Relaxed structures: I4/mmm Na2HgO2(001) on P63mc ZnO(10-10)

3 cells of Na2HgO2(001) on 2 of ZnO(10-10), with [010] along [1-210]; the film is strained by +3.5% and −3.5% in the plane and +0.2% along its normal. The learned potential PET-MAD placed the film on the substrate, for up to three pairs of terminations. DFT then relaxed up to 6 Å on each side of the interface, with the rest of the substrate held and the rest of the film rigid, and the same atoms of each slab alone.

The interface (9 Hg, 18 Na, 50 O and 32 Zn atoms), relaxed in r2SCAN+rVV10:
109
Lattice="3.232 0 0 0 10.4037 0 0 0 53.76" pbc="T T F"
O 1.613 3.217 6.734
O 1.613 8.418 6.734
Zn 1.609 5.027 7.057
Zn 1.609 10.229 7.057
Zn 3.229 2.608 7.535
Zn 3.229 7.809 7.535
O 3.225 0.644 7.662
O 3.225 5.846 7.662
O 3.231 3.235 9.492
O 3.231 8.436 9.492
Zn 3.231 5.194 9.565
Zn 3.231 10.396 9.565
O 1.615 0.644 10.441
Zn 1.615 2.624 10.409
O 1.615 5.846 10.441
Zn 1.615 7.826 10.409
Zn 1.616 0.002 12.295
O 1.616 3.228 12.295
Zn 1.616 5.204 12.295
O 1.616 8.43 12.295
O 0 0.627 13.228
Zn 0 2.603 13.228
O 0 5.829 13.228
Zn 0 7.805 13.228
Zn 0 0.002 15.094
O 0 3.228 15.094
Zn 0 5.204 15.094
O 0 8.43 15.094
O 1.616 0.627 16.027
Zn 1.616 2.603 16.027
O 1.616 5.829 16.027
Zn 1.616 7.805 16.027
Zn 1.616 0.002 17.893
O 1.616 3.228 17.893
Zn 1.616 5.204 17.893
O 1.616 8.43 17.893
O 0 0.627 18.826
Zn 0 2.603 18.826
O 0 5.829 18.826
Zn 0 7.805 18.826
Zn 0 0.002 20.692
O 0 3.228 20.692
Zn 0 5.204 20.692
O 0 8.43 20.692
O 1.616 0.627 21.625
Zn 1.616 2.603 21.625
O 1.616 5.829 21.625
Zn 1.616 7.805 21.625
Zn 1.619 5.181 23.448
O 1.619 3.204 23.504
O 1.62 8.411 23.536
Zn 1.618 10.381 23.478
O 0.003 5.892 24.28
O 0.002 0.548 24.412
Zn 0.003 2.506 24.402
Zn 0.004 7.852 24.501
Zn 0.005 5.114 26.033
O 0.007 3.179 26.249
Zn 0.003 0.033 26.336
O 0.008 8.376 26.507
O 1.621 5.577 26.996
O 1.619 0.747 27.14
Zn 1.623 2.701 27.197
Zn 1.625 7.457 27.197
Na 0.009 5.184 28.791
Na 0.013 1.324 29.012
Na 0.015 8.861 29.106
O 1.621 3.301 29.167
O 1.63 7.104 29.288
O 1.629 10.31 29.741
Hg 1.646 3.304 31.177
Hg 1.649 7.028 31.289
Hg 1.653 10.324 31.675
O 1.668 3.395 33.17
O 1.667 6.884 33.276
Na 0.05 5.138 33.621
O 1.674 10.354 33.628
Na 0.052 1.692 33.787
Na 0.052 8.605 33.825
Na 1.667 3.411 35.739
Na 1.667 6.879 35.739
Na 1.667 10.347 35.739
O 0.052 1.677 36.112
O 0.052 5.145 36.112
O 0.052 8.613 36.112
Hg 0.051 1.677 38.109
Hg 0.051 5.145 38.109
Hg 0.051 8.613 38.109
O 0.051 1.677 40.106
O 0.051 5.145 40.106
O 0.051 8.613 40.106
Na 1.667 3.411 40.479
Na 1.667 6.879 40.479
Na 1.667 10.347 40.479
Na 0.051 1.677 42.407
Na 0.051 5.145 42.407
Na 0.051 8.613 42.407
O 1.667 3.411 42.765
O 1.667 6.879 42.765
O 1.667 10.347 42.765
Hg 1.672 3.411 44.748
Hg 1.672 6.879 44.748
Hg 1.672 10.347 44.748
O 1.68 3.412 46.74
O 1.68 6.879 46.74
O 1.68 10.347 46.74
Na 0.062 1.678 47.056
Na 0.062 5.146 47.056
Na 0.062 8.613 47.056

The strained slab of I4/mmm Na2HgO2(001) alone (9 Hg, 18 Na and 18 O atoms), relaxed in r2SCAN+rVV10:
45
Lattice="3.232 0 0 0 10.4037 0 0 0 32" pbc="T T F"
Na 0.062 1.678 7.041
Na 0.062 5.146 7.041
Na 0.062 8.614 7.041
O 1.679 3.412 7.365
O 1.679 6.88 7.365
O 1.679 10.348 7.365
Hg 1.675 3.412 9.347
Hg 1.675 6.88 9.347
Hg 1.675 10.347 9.347
O 1.671 3.411 11.325
O 1.671 6.879 11.325
O 1.671 10.347 11.325
Na 0.054 1.677 11.701
Na 0.054 5.144 11.701
Na 0.054 8.612 11.701
Na 1.67 3.411 13.629
Na 1.67 6.879 13.629
Na 1.67 10.347 13.629
O 0.054 1.677 14.002
O 0.054 5.145 14.002
O 0.054 8.613 14.002
Hg 0.054 1.677 15.999
Hg 0.054 5.145 15.999
Hg 0.054 8.613 15.999
O 0.054 1.677 17.996
O 0.054 5.145 17.996
O 0.054 8.613 17.996
Na 1.67 3.411 18.369
Na 1.67 6.879 18.369
Na 1.67 10.347 18.369
Na 0.054 1.677 20.297
Na 0.054 5.145 20.297
Na 0.054 8.613 20.297
O 1.669 3.411 20.655
O 1.669 6.879 20.655
O 1.669 10.347 20.655
Hg 1.675 3.411 22.638
Hg 1.675 6.879 22.638
Hg 1.675 10.347 22.638
O 1.683 3.412 24.63
O 1.683 6.879 24.63
O 1.683 10.347 24.63
Na 0.064 1.678 24.946
Na 0.064 5.146 24.946
Na 0.064 8.613 24.946
